Relaxed point defects in Mg2HgZn2Se5 (I-4m2)

Each is one defect in a periodic cell, named by the atoms that it adds and removes. Nearby atoms may have rearranged, and its site needn't be the most stable one. Unless it was free, the lattice is the bulk crystal's, which may come from another functional.

Mg in place of one Se atom (Hg9Mg19Se44Zn18, charge +2), relaxed in r2SCAN+rVV10:
90
Lattice="12.3724 0 0 0 12.3724 0 6.1862 6.1862 14.7495" pbc="T T T"
Hg 4.168 8.283 0.001
Hg 12.367 1.303 0.274
Se 4.207 2.001 1.533
Se 8.174 2.006 1.529
Se 12.381 10.317 1.518
Se 12.371 6.102 1.683
Se 4.138 6.199 1.658
Se 8.232 6.201 1.659
Se 4.135 10.344 1.654
Se 8.251 10.341 1.656
Mg 12.38 12.556 2.66
Zn 2.046 10.076 2.858
Zn 10.344 10.084 2.857
Zn 6.194 2.063 2.958
Zn 2.104 6.183 2.973
Zn 6.184 6.181 3.014
Zn 10.266 6.185 2.973
Zn 6.193 10.303 2.997
Zn 2.615 2.151 3.234
Zn 9.765 2.153 3.23
Se 6.187 4.105 4.346
Se 6.188 8.251 4.346
Se 1.99 12.385 4.302
Se 6.189 12.383 4.346
Se 10.389 12.388 4.3
Se 2.05 4.137 4.382
Se 10.322 4.14 4.384
Se 2.06 8.196 4.377
Se 10.318 8.2 4.374
Mg 12.372 4.096 5.936
Mg 4.156 4.155 5.901
Mg 8.216 4.158 5.903
Mg 4.144 8.246 5.867
Mg 8.233 8.247 5.865
Mg 12.374 8.219 5.885
Mg 4.166 12.368 5.895
Mg 8.211 12.369 5.895
Mg 12.375 12.417 6.046
Se 4.119 6.204 7.381
Se 8.248 6.207 7.382
Se 12.371 6.169 7.384
Se 4.106 10.315 7.354
Se 8.264 10.316 7.354
Se 12.371 10.287 7.375
Se 4.105 14.434 7.356
Se 8.265 14.435 7.357
Se 12.373 14.467 7.479
Mg 6.183 6.208 8.889
Mg 10.306 6.172 8.896
Mg 14.435 6.173 8.897
Mg 6.184 10.321 8.868
Mg 10.305 10.296 8.896
Mg 14.436 10.299 8.896
Mg 6.184 14.422 8.869
Mg 10.271 14.457 8.953
Mg 14.473 14.463 8.955
Se 10.313 8.234 10.389
Se 14.417 8.237 10.386
Se 6.179 8.274 10.375
Se 6.184 12.372 10.395
Se 10.309 12.358 10.392
Se 14.427 12.363 10.391
Se 6.185 16.49 10.354
Se 10.274 16.518 10.444
Se 14.47 16.523 10.449
Zn 8.253 8.158 11.721
Zn 12.365 8.212 11.747
Zn 16.474 8.169 11.72
Zn 8.253 12.367 11.743
Zn 16.483 12.374 11.736
Zn 12.37 16.511 11.746
Zn 12.368 12.356 11.753
Zn 8.184 16.547 11.777
Zn 16.562 16.552 11.782
Se 12.373 6.175 13.113
Se 8.29 10.269 13.06
Se 12.37 10.29 13.068
Se 16.45 10.278 13.059
Se 8.292 14.437 13.082
Se 12.374 14.431 13.068
Se 16.46 14.44 13.082
Se 8.011 6.21 13.155
Se 16.725 6.221 13.154
Hg 10.166 18.437 14.542
Hg 14.575 18.438 14.549
Hg 6.184 10.462 14.577
Hg 6.19 14.186 14.587
Hg 10.338 10.372 14.736
Hg 14.401 10.379 14.734
Hg 14.398 14.468 14.747

Mg in place of one Se atom (Hg9Mg19Se44Zn18, charge +4), loosely relaxed in r2SCAN+rVV10:
90
Lattice="12.3724 0 0 0 12.3724 0 6.1862 6.1862 14.7495" pbc="T T T"
Hg 0.002 0.06 0.003
Hg 0 4.071 -0.001
Hg 12.379 8.247 0.26
Mg 6.181 8.247 1.315
Se 4.135 2.065 1.728
Se 8.234 2.06 1.728
Se 12.376 2.065 1.691
Se 12.369 6.116 1.719
Se 4.195 6.319 1.666
Se 8.183 6.311 1.66
Se 4.189 10.178 1.663
Se 8.174 10.177 1.666
Se 12.368 10.38 1.714
Zn 6.19 5.456 2.674
Zn 6.181 11.026 2.685
Zn 2.043 2.069 3.026
Zn 10.332 2.065 3.018
Zn 6.184 2.055 3.074
Zn 2.054 6.157 3.063
Zn 10.312 6.154 3.066
Zn 2.051 10.338 3.059
Zn 10.313 10.341 3.061
Se 2.084 8.248 4.347
Se 10.288 8.249 4.346
Se 2.072 4.124 4.374
Se 10.303 4.117 4.373
Se 2.07 12.378 4.367
Se 10.303 12.379 4.369
Se 6.187 4.042 4.512
Se 6.186 12.448 4.517
Mg 4.051 4.102 5.945
Mg 8.323 4.099 5.945
Mg 12.373 4.13 5.892
Mg 12.372 8.248 5.861
Mg 4.045 12.399 5.946
Mg 8.326 12.396 5.947
Mg 12.372 12.367 5.89
Mg 8.716 8.248 6.275
Mg 3.655 8.25 6.275
Se 12.368 6.203 7.386
Se 12.371 10.294 7.386
Se 4.106 14.437 7.438
Se 8.263 14.434 7.438
Se 12.369 14.435 7.376
Se 4.116 6.142 7.464
Se 8.248 6.14 7.464
Se 4.118 10.358 7.465
Se 8.25 10.355 7.466
Mg 6.184 14.434 8.904
Mg 10.338 14.436 8.912
Mg 14.402 14.435 8.91
Mg 6.181 6.24 8.963
Mg 10.35 6.151 8.969
Mg 14.386 6.152 8.967
Mg 6.183 10.256 8.964
Mg 10.353 10.345 8.97
Mg 14.388 10.346 8.968
Se 10.309 8.248 10.429
Se 14.429 8.248 10.426
Se 6.182 12.35 10.374
Se 6.181 16.52 10.374
Se 6.182 8.248 10.503
Se 10.327 12.406 10.464
Se 14.415 12.405 10.461
Se 10.326 16.465 10.464
Se 14.418 16.465 10.46
Zn 8.226 12.319 11.715
Zn 16.512 12.316 11.717
Zn 8.224 16.565 11.713
Zn 16.513 16.557 11.72
Zn 8.275 8.247 11.812
Zn 12.371 8.239 11.763
Zn 16.46 8.243 11.809
Zn 12.372 12.329 11.792
Zn 12.374 16.536 11.789
Se 7.98 14.442 12.985
Se 16.772 14.435 12.986
Se 8.253 6.174 13.137
Se 12.376 6.187 13.139
Se 16.495 6.171 13.136
Se 8.253 10.328 13.131
Se 12.373 10.298 13.134
Se 16.496 10.322 13.129
Se 12.376 14.434 13.198
Hg 10.012 14.434 14.362
Hg 14.738 14.434 14.381
Hg 10.303 6.264 14.743
Hg 14.448 6.26 14.744
Hg 10.302 10.239 14.741
Hg 14.447 10.231 14.737

Mg in place of one Se atom (Hg9Mg19Se44Zn18, charge -2), relaxed in r2SCAN+rVV10:
90
Lattice="12.3724 0 0 0 12.3724 0 6.1862 6.1862 14.7495" pbc="T T T"
Hg 4.133 8.205 0.039
Hg 8.274 8.214 0.009
Se 8.075 2.054 1.548
Se 12.43 10.405 1.544
Se 4.233 2.069 1.598
Se 4.143 10.325 1.638
Se 8.282 10.327 1.627
Se 12.386 5.98 1.673
Se 4.117 6.122 1.666
Se 8.282 6.137 1.655
Hg 12.256 3.186 1.875
Mg 12.552 12.908 2.318
Zn 2.15 2.4 2.796
Zn 10.053 2.521 2.817
Zn 10.398 10.284 2.904
Zn 6.166 2.068 3.006
Zn 2.048 6.204 3.025
Zn 6.202 6.164 2.955
Zn 10.348 6.215 3.017
Zn 2.061 10.232 2.963
Zn 6.211 10.302 2.954
Se 10.441 12.513 4.146
Se 6.204 8.237 4.34
Se 2.07 12.371 4.293
Se 6.235 12.357 4.348
Se 6.19 4.132 4.39
Se 2.084 8.253 4.399
Se 10.325 8.302 4.358
Se 2.159 4.241 4.527
Se 10.185 4.302 4.58
Mg 8.367 12.415 5.74
Mg 4.146 12.356 5.81
Mg 12.395 12.371 5.83
Mg 12.371 4.15 5.871
Mg 4.162 8.234 5.874
Mg 12.377 8.248 5.871
Mg 8.257 8.273 5.855
Mg 4.196 4.162 5.97
Mg 8.149 4.205 6.013
Se 12.364 10.333 7.347
Se 8.287 10.379 7.304
Se 8.26 14.404 7.344
Se 12.362 14.415 7.338
Se 12.354 6.208 7.403
Se 4.144 10.319 7.351
Se 4.136 14.39 7.356
Se 4.153 6.225 7.456
Se 8.202 6.283 7.463
Mg 14.437 10.322 8.849
Mg 14.425 14.377 8.841
Mg 10.298 6.204 8.921
Mg 14.419 6.181 8.904
Mg 6.226 10.312 8.858
Mg 10.311 10.316 8.874
Mg 6.202 14.354 8.866
Mg 10.312 14.396 8.87
Mg 6.174 6.214 9.004
Se 14.38 8.276 10.341
Se 6.189 16.42 10.342
Se 14.379 16.432 10.317
Se 10.314 16.461 10.342
Se 6.181 8.297 10.406
Se 10.295 8.28 10.39
Se 6.204 12.34 10.39
Se 10.304 12.354 10.396
Se 14.436 12.351 10.382
Zn 16.413 8.292 11.744
Zn 16.456 16.404 11.666
Zn 8.257 16.463 11.735
Zn 12.353 16.493 11.745
Zn 8.267 8.269 11.826
Zn 12.353 8.261 11.758
Zn 8.257 12.225 11.824
Zn 16.497 12.228 11.784
Zn 12.372 12.342 11.759
Se 16.462 6.104 12.888
Se 8.14 6.119 13.021
Se 12.329 6.177 13.073
Se 12.378 10.314 13.11
Se 8.29 14.381 13.069
Se 12.38 14.425 13.086
Se 16.504 14.37 13.06
Se 7.991 10.263 13.217
Se 16.729 10.258 13.157
Hg 18.355 7.506 14.47
Hg 14.531 6.174 14.611
Hg 10.158 10.275 14.598
Hg 14.616 10.296 14.604
Hg 10.137 6.213 14.655
Hg 6.224 14.181 14.719

Mg in place of one Se atom (Hg9Mg19Se44Zn18, charge -4), relaxed in r2SCAN+rVV10:
90
Lattice="12.3724 0 0 0 12.3724 0 6.1862 6.1862 14.7495" pbc="T T T"
Hg 8.256 12.434 0.245
Hg 7.703 7.631 0.369
Hg 9.148 5.178 0.848
Se 4.096 2.061 1.547
Se 12.442 10.35 1.544
Se 12.354 2.107 1.603
Se 8.22 2.349 1.551
Se 4.155 6.186 1.579
Se 12.431 6.198 1.667
Se 4.297 10.193 1.672
Se 8.291 10.31 1.729
Mg 6.084 7.79 2.537
Zn 6.203 1.985 2.834
Zn 2.149 10.311 2.846
Zn 2.061 2.104 2.93
Zn 10.232 2.094 2.923
Zn 2.136 6.268 2.942
Zn 10.385 10.382 2.925
Zn 10.295 6.166 3.067
Zn 6.496 10.115 3.632
Se 7.82 6.308 3.684
Zn 5.347 5.9 4.226
Se 2.032 4.151 4.343
Se 2.109 8.318 4.311
Se 10.526 8.368 4.327
Se 2.102 12.387 4.282
Se 10.347 12.438 4.336
Se 10.403 4.044 4.421
Se 6.215 12.403 4.367
Se 5.897 3.56 4.688
Mg 8.128 8.233 5.365
Mg 4.404 8.051 5.458
Mg 8.141 4.401 5.612
Mg 4.147 12.328 5.834
Mg 12.416 12.418 5.804
Mg 12.397 4.125 5.902
Mg 12.484 8.311 5.866
Mg 8.28 12.484 5.858
Mg 3.892 3.998 6.089
Se 4.202 10.132 7.175
Se 8.259 10.265 7.163
Se 8.183 6.349 7.328
Se 8.248 14.591 7.311
Se 4.074 6.171 7.424
Se 12.36 6.227 7.361
Se 12.43 10.375 7.354
Se 12.369 14.431 7.4
Se 3.998 14.263 7.517
Mg 6.231 10.268 8.734
Mg 10.273 10.296 8.745
Mg 10.231 6.286 8.8
Mg 14.556 10.271 8.774
Mg 6.196 14.429 8.823
Mg 6.171 6.168 8.857
Mg 14.406 6.206 8.896
Mg 10.254 14.476 8.853
Mg 14.34 14.375 9.008
Se 6.236 8.253 10.327
Se 14.43 8.268 10.342
Se 6.165 12.325 10.281
Se 10.237 12.344 10.266
Se 10.218 16.593 10.284
Se 10.355 8.311 10.352
Se 14.418 12.267 10.355
Se 6.11 16.477 10.36
Se 14.399 16.515 10.366
Zn 16.535 8.25 11.682
Zn 8.287 8.276 11.717
Zn 12.288 12.294 11.695
Zn 8.205 12.35 11.681
Zn 8.185 16.511 11.699
Zn 12.284 16.594 11.665
Zn 12.397 8.383 11.81
Zn 16.503 12.339 11.75
Zn 16.445 16.426 11.811
Se 12.257 14.479 12.797
Se 8.284 6.195 13.048
Se 16.428 6.189 13.048
Se 16.408 10.258 13.01
Se 8.079 14.432 13.011
Se 12.438 6.244 13.062
Se 8.271 10.323 13.073
Se 12.664 10.382 13.149
Se 16.228 14.376 13.107
Hg 10.258 14.417 14.511
Hg 6.148 6.258 14.646
Hg 10.527 10.33 14.573
Hg 18.447 10.379 14.629
Hg 18.276 14.393 14.705
Hg 10.4 18.432 14.743

Mg in place of one Se atom (Hg9Mg19Se44Zn18, charge +1, atomic moments summing to 0.5 μB), loosely relaxed in r2SCAN+rVV10:
90
Lattice="12.3724 0 0 0 12.3724 0 6.1862 6.1862 14.7495" pbc="T T T"
Hg 12.37 4.055 0.009
Hg 4.148 8.264 0.002
Hg 8.223 8.265 -0.001
Hg 12.369 1.356 0.444
Se 4.189 2.027 1.535
Se 8.196 2.028 1.543
Se 4.138 6.174 1.645
Se 8.238 6.175 1.639
Se 12.373 10.23 1.566
Se 12.37 6.136 1.662
Se 4.133 10.338 1.654
Se 8.251 10.336 1.653
Mg 12.376 12.453 2.729
Zn 6.191 2.065 2.948
Zn 2.056 10.048 2.881
Zn 10.323 10.046 2.889
Zn 2.086 6.17 2.951
Zn 6.192 6.178 2.99
Zn 10.283 6.17 2.951
Zn 6.194 10.301 2.992
Zn 2.477 2.065 3.147
Zn 9.916 2.067 3.151
Se 2.043 4.094 4.332
Se 6.186 4.109 4.336
Se 10.33 4.098 4.338
Se 6.186 8.245 4.345
Se 6.188 12.383 4.346
Se 2.075 8.162 4.399
Se 10.299 8.159 4.403
Se 2.015 12.319 4.363
Se 10.365 12.319 4.367
Mg 4.135 4.141 5.859
Mg 8.235 4.145 5.86
Mg 12.374 4.102 5.882
Mg 4.154 8.233 5.881
Mg 8.217 8.234 5.881
Mg 12.374 8.207 5.884
Mg 4.177 12.361 5.912
Mg 8.199 12.362 5.911
Mg 12.376 12.394 6.076
Se 8.262 14.447 7.35
Se 4.121 6.176 7.374
Se 8.246 6.179 7.375
Se 12.371 6.151 7.377
Se 4.115 10.302 7.371
Se 8.251 10.304 7.371
Se 12.372 10.26 7.398
Se 4.104 14.446 7.352
Se 12.37 14.489 7.45
Mg 6.183 6.208 8.89
Mg 10.306 6.181 8.891
Mg 14.434 6.18 8.892
Mg 6.183 10.327 8.896
Mg 10.298 10.291 8.911
Mg 14.442 10.293 8.915
Mg 6.184 14.471 8.861
Mg 10.278 14.495 8.932
Mg 14.461 14.498 8.936
Se 10.335 12.392 10.345
Se 10.309 8.228 10.397
Se 14.431 8.228 10.397
Se 6.183 8.268 10.375
Se 6.182 12.418 10.356
Se 14.403 12.394 10.35
Se 6.188 16.517 10.378
Se 10.276 16.54 10.447
Se 14.473 16.542 10.453
Zn 8.271 12.425 11.683
Zn 12.366 12.356 11.748
Zn 16.467 12.431 11.689
Zn 8.25 8.22 11.761
Zn 12.369 8.221 11.754
Zn 16.49 8.221 11.76
Zn 12.372 16.516 11.753
Zn 8.194 16.622 11.807
Zn 16.559 16.629 11.812
Se 8.25 10.369 12.986
Se 16.491 10.37 12.986
Se 12.37 6.176 13.121
Se 12.371 10.295 13.073
Se 12.37 14.433 13.071
Se 8.291 14.479 13.056
Se 16.454 14.485 13.058
Se 7.991 6.264 13.202
Se 16.749 6.271 13.209
Hg 6.186 14.174 14.563
Hg 10.161 18.47 14.56
Hg 14.575 18.473 14.565
Hg 10.25 10.369 14.655
Hg 14.492 10.366 14.656

Mg in place of one Se atom (Hg9Mg19Se44Zn18, charge -1, atomic moments summing to 0.5 μB), relaxed in r2SCAN+rVV10:
90
Lattice="12.3724 0 0 0 12.3724 0 6.1862 6.1862 14.7495" pbc="T T T"
Hg 4.131 8.213 0.025
Hg 8.252 8.218 0.007
Se 12.395 10.329 1.521
Se 4.195 2.093 1.589
Se 8.194 2.095 1.571
Se 8.275 6.139 1.642
Se 4.138 10.344 1.618
Se 8.27 10.339 1.618
Se 12.383 5.932 1.663
Se 4.113 6.134 1.658
Hg 12.416 3.124 1.92
Mg 12.429 12.785 2.381
Zn 6.199 2.095 2.944
Zn 6.2 6.172 2.949
Zn 2.047 10.198 2.885
Zn 10.371 10.208 2.885
Zn 2.278 2.378 3.023
Zn 10.128 2.369 2.983
Zn 2.049 6.215 3.006
Zn 10.339 6.228 2.986
Zn 6.202 10.303 2.951
Se 2.011 12.44 4.229
Se 10.407 12.454 4.199
Se 6.192 8.243 4.325
Se 6.208 12.385 4.307
Se 6.201 4.134 4.37
Se 2.071 8.269 4.377
Se 10.317 8.271 4.369
Se 10.24 4.275 4.534
Se 2.168 4.279 4.572
Mg 4.133 12.395 5.784
Mg 8.292 12.401 5.773
Mg 12.378 4.165 5.925
Mg 4.151 8.253 5.858
Mg 8.237 8.26 5.85
Mg 12.376 8.256 5.87
Mg 12.381 12.408 5.873
Mg 4.238 4.182 5.99
Mg 8.177 4.183 5.97
Se 12.361 10.345 7.335
Se 4.115 10.354 7.31
Se 8.27 10.36 7.304
Se 8.262 14.408 7.345
Se 12.364 6.231 7.416
Se 4.154 6.253 7.447
Se 8.223 6.253 7.432
Se 4.123 14.403 7.353
Se 12.362 14.435 7.378
Mg 6.194 10.327 8.834
Mg 14.429 10.335 8.843
Mg 10.299 6.207 8.926
Mg 14.434 6.196 8.918
Mg 10.305 10.321 8.866
Mg 6.195 14.366 8.863
Mg 10.298 14.403 8.901
Mg 14.435 14.388 8.878
Mg 6.19 6.218 8.973
Se 14.387 8.299 10.343
Se 6.183 16.437 10.337
Se 14.397 16.454 10.34
Se 6.177 8.307 10.371
Se 10.297 8.288 10.385
Se 6.187 12.345 10.38
Se 10.295 12.346 10.403
Se 14.441 12.346 10.396
Se 10.313 16.475 10.367
Zn 12.358 8.272 11.75
Zn 16.432 8.336 11.722
Zn 16.478 16.427 11.684
Zn 8.238 16.466 11.729
Zn 8.254 8.303 11.79
Zn 8.234 12.215 11.807
Zn 16.502 12.222 11.794
Zn 12.37 12.344 11.755
Zn 12.365 16.513 11.754
Se 16.461 6.154 12.875
Se 8.147 6.152 12.987
Se 12.346 6.201 13.089
Se 12.367 10.316 13.119
Se 8.283 14.377 13.059
Se 12.373 14.433 13.078
Se 16.482 14.374 13.057
Se 7.956 10.263 13.218
Se 16.77 10.258 13.184
Hg 10.14 6.217 14.627
Hg 14.548 6.202 14.625
Hg 18.385 7.271 14.558
Hg 10.127 10.325 14.571
Hg 14.612 10.335 14.555
Hg 6.203 14.076 14.646

Mg in place of one Se atom (Hg9Mg19Se44Zn18, charge -3, atomic moments summing to 0.5 μB), relaxed in r2SCAN+rVV10:
90
Lattice="12.3724 0 0 0 12.3724 0 6.1862 6.1862 14.7495" pbc="T T T"
Hg 12.037 8.208 0.005
Hg 7.88 7.296 0.094
Hg 8.124 12.166 0.304
Hg 9.241 4.917 1.018
Se 8.191 2.167 1.501
Se 4.051 2.055 1.553
Se 12.31 2.128 1.611
Se 4.246 6.258 1.579
Se 4.227 10.229 1.63
Se 12.347 10.348 1.571
Se 12.493 6.193 1.664
Se 8.099 10.116 1.933
Mg 6.294 8.052 2.124
Zn 6.17 1.915 2.814
Zn 2.08 10.268 2.849
Zn 10.178 2.025 2.918
Zn 1.999 2.097 2.94
Zn 2.2 6.282 2.936
Zn 10.304 10.277 2.983
Zn 10.33 6.096 3.078
Se 7.738 6.625 3.73
Zn 5.426 5.85 3.769
Zn 6.135 10.084 3.853
Se 2.027 4.163 4.315
Se 2.203 8.306 4.319
Se 2.067 12.364 4.266
Se 10.297 12.372 4.336
Se 10.341 4.003 4.43
Se 10.616 8.263 4.36
Se 6.138 12.434 4.441
Se 5.937 3.632 4.556
Mg 4.569 8.257 5.375
Mg 8.12 4.418 5.646
Mg 8.349 8.226 5.62
Mg 12.384 12.39 5.795
Mg 12.384 4.117 5.886
Mg 12.593 8.287 5.895
Mg 4.066 12.365 5.901
Mg 8.242 12.492 5.871
Mg 3.948 4.057 6.012
Se 4.167 10.182 7.244
Se 8.244 10.288 7.223
Se 4.194 6.281 7.255
Se 8.215 14.609 7.304
Se 12.419 6.202 7.377
Se 8.253 6.312 7.395
Se 12.426 10.36 7.369
Se 12.347 14.417 7.384
Se 4.004 14.363 7.498
Mg 14.535 6.24 8.811
Mg 10.316 6.279 8.847
Mg 6.192 10.262 8.79
Mg 10.291 10.301 8.778
Mg 14.531 10.298 8.827
Mg 6.183 14.442 8.833
Mg 10.233 14.489 8.832
Mg 6.177 6.203 8.857
Mg 14.338 14.409 8.982
Se 6.186 12.34 10.297
Se 10.246 12.366 10.274
Se 10.201 16.583 10.309
Se 14.413 16.565 10.329
Se 6.199 8.247 10.393
Se 10.361 8.315 10.392
Se 14.451 8.252 10.354
Se 14.42 12.316 10.373
Se 6.092 16.506 10.355
Zn 12.291 16.623 11.624
Zn 8.28 8.287 11.742
Zn 8.226 12.335 11.692
Zn 12.281 12.316 11.698
Zn 16.531 12.322 11.732
Zn 8.145 16.507 11.708
Zn 16.489 8.228 11.774
Zn 12.425 8.386 11.812
Zn 16.434 16.471 11.791
Se 12.292 14.522 12.787
Se 8.025 14.42 13.011
Se 8.224 6.192 13.052
Se 12.425 6.238 13.059
Se 16.351 6.155 13.129
Se 8.338 10.329 13.096
Se 16.396 10.284 13.055
Se 12.69 10.396 13.139
Se 16.274 14.379 13.053
Hg 10.229 14.629 14.381
Hg 10.602 10.296 14.622
Hg 6.136 10.393 14.605
Hg 18.479 6.284 14.676
Hg 10.349 18.475 14.691

Hg in place of one Se atom (Hg10Mg18Se44Zn18, charge +2), relaxed in r2SCAN+rVV10:
90
Lattice="12.3724 0 0 0 12.3724 0 6.1862 6.1862 14.7495" pbc="T T T"
Hg 4.183 4.214 0.003
Hg 8.193 4.211 0.004
Hg 0.003 8.245 0.004
Hg 4.188 12.29 0.004
Hg 8.195 12.288 0.008
Se 4.172 2.063 1.593
Se 8.202 2.063 1.6
Hg 12.376 2.058 1.697
Se 4.136 6.214 1.676
Se 8.231 6.213 1.678
Se 12.375 6.158 1.702
Se 4.139 10.284 1.674
Se 8.227 10.281 1.676
Se 12.376 10.333 1.698
Zn 6.184 2.068 3.015
Zn 2.105 6.196 3.008
Zn 6.181 6.201 3.037
Zn 10.269 6.199 3
Zn 2.105 10.296 3
Zn 6.18 10.309 3.039
Zn 10.268 10.298 2.992
Zn 2.469 2.057 3.243
Zn 9.912 2.061 3.246
Se 2.051 4.126 4.373
Se 6.187 4.124 4.364
Se 10.322 4.133 4.373
Se 2.057 8.249 4.358
Se 6.189 8.253 4.381
Se 10.322 8.251 4.353
Se 2.053 12.362 4.374
Se 6.189 12.385 4.364
Se 10.326 12.361 4.371
Mg 4.143 4.133 5.899
Mg 8.23 4.136 5.901
Mg 12.372 4.106 5.921
Mg 4.124 8.247 5.877
Mg 8.256 8.249 5.876
Mg 12.375 8.249 5.879
Mg 4.145 12.359 5.901
Mg 8.233 12.361 5.9
Mg 12.375 12.392 5.922
Se 4.117 6.191 7.378
Se 8.252 6.194 7.38
Se 12.372 6.187 7.372
Se 4.118 10.301 7.379
Se 8.254 10.303 7.379
Se 12.372 10.311 7.372
Se 4.123 14.433 7.374
Se 8.247 14.434 7.373
Se 12.373 14.435 7.408
Mg 6.184 6.174 8.872
Mg 10.312 6.181 8.881
Mg 14.431 6.182 8.882
Mg 6.186 10.315 8.87
Mg 10.312 10.308 8.88
Mg 14.431 10.309 8.881
Mg 6.185 14.432 8.887
Mg 10.295 14.432 8.892
Mg 14.448 14.434 8.896
Se 6.187 8.245 10.371
Se 10.307 8.245 10.385
Se 14.43 8.247 10.388
Se 6.18 12.366 10.396
Se 10.304 12.369 10.388
Se 14.427 12.369 10.388
Se 6.182 16.497 10.401
Se 10.306 16.494 10.39
Se 14.429 16.496 10.393
Zn 8.233 8.25 11.703
Zn 12.367 8.252 11.731
Zn 16.509 8.252 11.697
Zn 8.249 12.384 11.727
Zn 12.364 12.385 11.731
Zn 16.481 12.386 11.726
Zn 8.251 16.482 11.734
Zn 12.365 16.485 11.738
Zn 16.483 16.487 11.734
Se 8.313 6.201 13.072
Se 12.377 6.187 13.062
Se 16.442 6.206 13.075
Se 8.308 10.297 13.075
Se 12.374 10.315 13.063
Se 16.44 10.298 13.074
Se 8.243 14.431 13.098
Se 12.374 14.433 13.079
Se 16.507 14.434 13.097
Hg 6.188 10.683 14.487
Hg 6.193 18.179 14.481
Hg 10.322 14.436 14.72
Hg 14.427 14.433 14.719

Hg in place of one Se atom (Hg10Mg18Se44Zn18, charge -2), loosely relaxed in r2SCAN+rVV10:
90
Lattice="12.3724 0 0 0 12.3724 0 6.1862 6.1862 14.7495" pbc="T T T"
Hg 0.502 1.018 0.125
Hg 12.416 8.245 0.265
Hg 11.153 3.34 0.705
Se 7.971 2.052 1.539
Se 12.441 10.534 1.537
Se 4.113 2.018 1.614
Se 12.403 5.963 1.584
Se 4.146 6.145 1.64
Se 8.283 6.168 1.636
Se 4.147 10.26 1.633
Se 8.276 10.32 1.624
Hg 12.47 1.969 2.789
Zn 9.892 2.438 2.925
Zn 2.035 10.226 2.931
Zn 10.419 10.37 2.888
Zn 6.079 2.017 3.013
Zn 2.045 6.134 2.95
Zn 6.217 6.149 2.959
Zn 10.408 6.259 2.952
Zn 6.21 10.289 2.951
Zn 2.505 1.9 3.375
Se 10.265 12.483 4.223
Se 2.071 8.184 4.338
Se 6.201 8.222 4.335
Se 10.335 8.328 4.311
Se 6.202 4.1 4.369
Se 6.217 12.329 4.371
Se 2.23 4.161 4.462
Se 10.201 4.309 4.49
Se 2.286 12.126 4.534
Mg 12.391 12.432 5.683
Mg 12.408 4.084 5.77
Mg 4.134 8.209 5.841
Mg 8.275 8.261 5.825
Mg 12.38 8.256 5.84
Mg 8.301 12.37 5.826
Mg 4.231 4.143 5.973
Mg 8.179 4.174 5.968
Mg 4.293 12.252 6.024
Se 12.376 6.163 7.317
Se 8.261 10.319 7.347
Se 12.372 10.368 7.287
Se 12.387 14.416 7.304
Se 4.157 6.203 7.432
Se 8.229 6.251 7.417
Se 4.161 14.395 7.397
Se 8.25 14.416 7.364
Se 4.175 10.187 7.464
Mg 10.343 10.315 8.837
Mg 10.339 14.38 8.836
Mg 10.335 6.163 8.867
Mg 14.41 6.166 8.863
Mg 6.244 10.252 8.936
Mg 14.405 10.305 8.856
Mg 6.214 14.398 8.909
Mg 14.425 14.417 8.853
Mg 6.2 6.199 8.958
Se 14.388 8.233 10.346
Se 10.331 8.253 10.325
Se 10.373 16.435 10.318
Se 6.2 8.23 10.44
Se 6.183 12.343 10.379
Se 10.268 12.348 10.376
Se 14.411 12.367 10.361
Se 6.202 16.459 10.371
Se 14.458 16.473 10.359
Zn 12.352 8.218 11.742
Zn 12.342 12.335 11.726
Zn 16.488 12.407 11.747
Zn 8.302 16.372 11.694
Zn 12.403 16.488 11.735
Zn 16.438 8.188 11.753
Zn 8.318 8.258 11.784
Zn 8.223 12.234 11.828
Zn 16.505 16.525 11.784
Se 8.331 6.08 12.917
Se 16.436 10.312 12.994
Se 12.419 6.163 13.085
Se 16.715 6.179 13.1
Se 12.18 10.289 13.067
Se 8.197 14.357 13.093
Se 12.391 14.409 13.061
Se 16.588 14.441 13.11
Se 7.918 10.234 13.158
Hg 14.636 6.15 14.619
Hg 14.302 10.367 14.591
Hg 9.965 10.32 14.686
Hg 10.284 14.39 14.688
Hg 14.49 14.433 14.709
Hg 10.255 18.48 14.668
